Relaxed point defects in CaY2O4 (Pnma)

Each is one defect in a periodic cell, named by the atoms that it adds and removes. Nearby atoms may have rearranged, and its site needn't be the most stable one. Unless it was free, the lattice is the bulk crystal's, which may come from another functional.

Y in place of one Ca atom (Ca23O96Y49, charge +1), relaxed in r2SCAN:
168
Lattice="-9.7755 -10.1101 0 9.7755 -10.1101 0 -9.7755 0 11.7188" pbc="T T T"
O -3.534 -16.017 0.18
O -3.547 -12.642 0.192
O 6.241 -12.629 0.18
O -3.548 -9.268 0.195
O 6.241 -9.268 0.18
O -3.548 -5.893 0.192
O -0.728 -19.378 0.976
O -0.724 -16.013 0.964
O -0.73 -12.64 0.969
O -0.728 -9.268 0.978
O -0.729 -5.896 0.969
O -0.724 -2.523 0.964
Y 0.838 -17.693 1.307
Y 0.835 -14.321 1.304
Y -5.598 -12.643 1.331
Y 4.181 -12.637 1.33
Y -8.938 -10.952 1.307
Y 0.833 -10.955 1.307
Y -5.594 -9.268 1.336
Y 4.179 -9.268 1.335
Y 0.833 -7.58 1.307
Y -5.598 -5.892 1.331
Y 4.18 -5.898 1.331
Y 0.835 -4.214 1.304
Ca -2.475 -17.692 1.733
Ca -2.476 -14.323 1.723
Ca -2.48 -10.954 1.715
Ca 7.301 -10.953 1.733
Ca -2.48 -7.581 1.714
Ca -2.476 -4.212 1.723
O 2.133 -16.004 2.194
O -7.643 -12.641 2.193
O 2.137 -12.637 2.186
O -7.641 -9.268 2.188
O 2.132 -9.268 2.192
O 2.137 -5.899 2.186
O -4.844 -14.325 2.477
O -4.846 -10.957 2.473
O 4.932 -10.953 2.475
O -4.846 -7.579 2.473
O 4.932 -7.583 2.475
O -4.844 -4.211 2.477
O 0.034 -14.316 3.382
O -9.734 -10.952 3.38
O 0.042 -10.964 3.39
O -9.733 -7.584 3.38
O 0.042 -7.572 3.39
O 0.034 -4.22 3.382
O -2.752 -19.378 3.672
O -2.754 -16.007 3.671
O -2.754 -12.632 3.68
O -2.754 -9.268 3.661
O -2.754 -5.903 3.68
O -2.754 -2.529 3.671
Ca -7.37 -14.325 4.135
Ca -7.37 -10.955 4.134
Ca 2.412 -10.953 4.136
Ca -7.369 -7.581 4.135
Ca 2.412 -7.583 4.136
Ca -7.37 -4.21 4.135
Y -0.708 -16.01 4.527
Y -10.484 -12.635 4.527
Y -0.712 -12.648 4.529
Y -4.055 -10.95 4.541
Y -10.482 -9.268 4.53
Y -0.7 -9.268 4.501
Y -4.055 -7.585 4.54
Y -0.712 -5.888 4.529
Y -4.054 -17.694 4.555
Y -4.053 -14.322 4.553
Y -4.054 -4.212 4.553
Y -4.055 -0.841 4.555
O -5.624 -16.004 4.892
O -5.606 -12.62 4.906
O -5.621 -9.268 4.88
O 4.157 -9.268 4.891
O -5.606 -5.914 4.905
O -5.624 -2.53 4.892
O -8.453 -16.023 5.673
O -8.438 -12.643 5.664
O 1.322 -12.624 5.674
O -8.422 -9.268 5.676
O 1.334 -9.269 5.67
O -8.438 -5.893 5.664
O -1.352 -14.317 6.056
O -11.123 -10.953 6.056
O -1.393 -10.884 6.094
O -11.123 -7.581 6.056
O -1.393 -7.65 6.093
O -1.352 -4.217 6.056
O -4.173 -17.692 6.833
O -4.171 -14.321 6.832
O -13.949 -10.954 6.833
O -4.12 -10.885 6.845
O -4.12 -7.65 6.845
O -4.171 -4.213 6.831
Y -5.784 -9.268 7.145
Y -5.731 -19.378 7.17
Y -5.735 -16.01 7.169
Y -9.079 -14.322 7.195
Y -5.733 -12.643 7.173
Y -9.081 -10.954 7.194
Y 0.701 -10.953 7.192
Y -9.081 -7.581 7.194
Y 0.701 -7.581 7.192
Y -5.733 -5.892 7.173
Y -9.079 -4.213 7.195
Y -5.734 -2.525 7.17
Ca -2.42 -16.023 7.582
Ca -2.427 -12.681 7.587
Ca -12.196 -12.621 7.581
Ca -12.194 -9.268 7.583
Y -2.437 -9.267 7.581
Ca -2.427 -5.853 7.587
O -7.029 -14.315 8.046
O -7.029 -4.219 8.046
O -7.044 -17.701 8.064
O -7.027 -10.955 8.055
O -7.027 -7.579 8.054
O -7.044 -0.832 8.064
O -9.842 -16.012 8.33
O -9.828 -12.639 8.34
O -0.066 -12.633 8.331
O -9.823 -9.268 8.342
O -0.189 -9.267 8.271
O -9.827 -5.895 8.34
O -4.943 -16.009 9.242
O -14.718 -12.635 9.243
O -4.924 -12.636 9.229
O -14.712 -9.267 9.246
O -4.879 -9.267 9.19
O -4.924 -5.898 9.229
O -2.169 -10.901 9.439
O -2.169 -7.634 9.439
O -11.922 -14.333 9.521
O -11.92 -10.953 9.528
O -11.919 -7.581 9.527
O -11.922 -4.203 9.521
Ca -7.306 -16.007 10
Ca -7.31 -12.638 9.999
Ca -17.046 -9.267 10.027
Ca -7.315 -9.267 10.001
Ca -7.309 -5.897 9.999
Ca -7.306 -2.527 10
Y -10.627 -16.008 10.406
Y -13.966 -14.321 10.386
Y -4.191 -14.324 10.386
Y -10.626 -12.639 10.413
Y -13.961 -10.952 10.389
Y -4.195 -10.952 10.385
Y -10.622 -9.268 10.415
Y -0.843 -9.268 10.436
Y -13.961 -7.582 10.389
Y -4.195 -7.582 10.385
Y -10.625 -5.897 10.413
Y -10.627 -2.527 10.406
O -9.077 -17.712 10.729
O -9.068 -14.341 10.742
O -9.056 -10.956 10.75
O -9.056 -7.579 10.749
O -9.068 -4.194 10.742
O -9.078 -0.823 10.729
O -6.239 -14.317 11.519
O -16.022 -10.955 11.527
O -6.229 -10.943 11.511
O -16.022 -7.58 11.527
O -6.229 -7.591 11.512
O -6.239 -4.218 11.519

Ca in place of one Y atom (Ca25O96Y47, charge -1), relaxed in r2SCAN:
168
Lattice="-9.7755 -10.1101 0 9.7755 -10.1101 0 -9.7755 0 11.7188" pbc="T T T"
O -3.539 -15.999 0.215
O -3.536 -12.639 0.199
O 6.237 -12.645 0.215
O -3.538 -9.267 0.202
O 6.239 -9.267 0.219
O -3.535 -5.895 0.199
O -0.719 -19.377 0.973
O -0.719 -16.006 0.977
O -0.72 -12.639 0.98
O -0.712 -9.267 0.978
O -0.72 -5.896 0.979
O -0.719 -2.528 0.977
Y 0.842 -17.693 1.313
Y 0.844 -14.318 1.312
Y -5.59 -12.639 1.338
Y 4.188 -12.637 1.34
Y -8.933 -10.951 1.313
Y 0.853 -10.954 1.307
Y 4.184 -9.267 1.334
Y 0.853 -7.58 1.307
Y -5.59 -5.896 1.338
Y 4.188 -5.897 1.34
Y 0.845 -4.215 1.312
Y -5.58 -9.267 1.356
Ca -2.474 -17.692 1.727
Ca -2.473 -14.321 1.735
Ca -2.467 -10.953 1.736
Ca 7.301 -10.951 1.727
Ca -2.467 -7.58 1.735
Ca -2.473 -4.213 1.735
O 2.139 -16.009 2.195
O -7.637 -12.636 2.194
O 2.144 -12.641 2.201
O -7.637 -9.267 2.191
O 2.144 -9.267 2.203
O 2.143 -5.893 2.202
O -4.842 -14.32 2.489
O -4.815 -10.964 2.462
O 4.931 -10.951 2.49
O -4.814 -7.571 2.461
O 4.931 -7.583 2.491
O -4.843 -4.215 2.489
O 0.047 -14.323 3.386
O -9.741 -10.951 3.381
O 0.058 -10.952 3.384
O -9.741 -7.583 3.381
O 0.058 -7.583 3.383
O 0.047 -4.21 3.385
O -2.752 -19.377 3.67
O -2.75 -16.002 3.675
O -2.743 -12.637 3.672
O -2.735 -9.267 3.672
O -2.744 -5.897 3.673
O -2.75 -2.532 3.674
Ca -7.358 -14.31 4.149
Ca 2.422 -10.954 4.144
Ca 2.422 -7.58 4.144
Ca -7.358 -4.224 4.149
Ca -7.36 -10.934 4.154
Ca -7.36 -7.6 4.155
Y -0.704 -16.006 4.536
Y -10.48 -12.638 4.536
Y -0.699 -12.633 4.533
Y -10.483 -9.267 4.538
Y -0.695 -9.267 4.539
Y -0.699 -5.901 4.532
Y -4.042 -17.689 4.564
Y -4.048 -14.309 4.566
Y -4.061 -10.937 4.565
Y -4.061 -7.596 4.565
Y -4.047 -4.223 4.566
Y -4.042 -0.844 4.564
O -5.611 -9.267 4.81
O -5.608 -16.006 4.895
O -5.624 -12.633 4.891
O 4.172 -9.267 4.898
O -5.624 -5.899 4.89
O -5.608 -2.526 4.895
O -8.424 -16.003 5.671
O -8.44 -12.633 5.666
O 1.352 -12.641 5.672
O -8.457 -9.267 5.66
O 1.364 -9.267 5.675
O -8.44 -5.902 5.666
O -1.341 -14.316 6.056
O -11.135 -10.953 6.055
O -1.309 -10.948 6.055
O -11.135 -7.579 6.055
O -1.308 -7.584 6.055
O -1.341 -4.216 6.056
O -4.167 -17.694 6.84
O -4.159 -14.333 6.838
O -13.943 -10.95 6.84
O -4.096 -11.021 6.82
O -4.096 -7.513 6.82
O -4.16 -4.2 6.838
Y -5.729 -19.377 7.174
Y -5.727 -15.992 7.174
Y -9.065 -14.316 7.198
Y -5.713 -12.594 7.185
Y -9.058 -10.952 7.203
Y 0.706 -10.951 7.202
Ca -5.731 -9.267 7.163
Y -9.059 -7.581 7.203
Y 0.706 -7.582 7.202
Y -5.713 -5.94 7.185
Y -9.065 -4.216 7.198
Y -5.727 -2.542 7.174
Ca -2.415 -16.005 7.586
Ca -12.19 -12.637 7.586
Ca -2.415 -12.629 7.579
Ca -12.187 -9.266 7.591
Ca -2.467 -9.266 7.583
Ca -2.416 -5.902 7.578
O -7.022 -17.69 8.062
O -7.024 -14.325 8.06
O -7.066 -11.019 8.118
O -7.066 -7.513 8.119
O -7.024 -4.208 8.06
O -7.022 -0.842 8.063
O -9.812 -16.003 8.347
O -9.846 -12.638 8.333
O -0.036 -12.64 8.347
O -9.825 -9.267 8.339
O -9.846 -5.895 8.333
O -0.036 -9.267 8.35
O -4.93 -16.007 9.252
O -14.705 -12.635 9.252
O -4.921 -12.643 9.256
O -14.706 -9.266 9.25
O -4.92 -9.266 9.285
O -4.921 -5.889 9.256
O -11.911 -14.323 9.541
O -2.131 -10.953 9.548
O -11.916 -10.948 9.537
O -11.916 -7.585 9.537
O -2.131 -7.58 9.547
O -11.911 -4.21 9.541
Ca -7.261 -9.267 9.933
Ca -7.298 -16.003 10
Ca -7.3 -12.621 9.99
Ca -17.071 -9.267 10.009
Ca -7.299 -5.911 9.99
Ca -7.298 -2.53 10
Y -10.614 -16.007 10.419
Y -13.955 -14.323 10.397
Y -4.179 -14.32 10.397
Y -10.617 -12.634 10.418
Y -13.956 -10.95 10.398
Y -4.185 -10.947 10.391
Y -10.602 -9.267 10.418
Y -0.838 -9.267 10.414
Y -13.956 -7.583 10.398
Y -4.185 -7.585 10.391
Y -10.616 -5.899 10.418
Y -10.614 -2.526 10.419
O -9.044 -17.689 10.757
O -9.051 -14.319 10.754
O -9.062 -10.958 10.757
O -9.061 -7.576 10.757
O -9.051 -4.213 10.754
O -9.045 -0.844 10.757
O -6.23 -14.326 11.534
O -6.233 -10.958 11.543
O -16.004 -10.948 11.531
O -16.004 -7.584 11.532
O -6.233 -7.574 11.544
O -6.23 -4.208 11.534
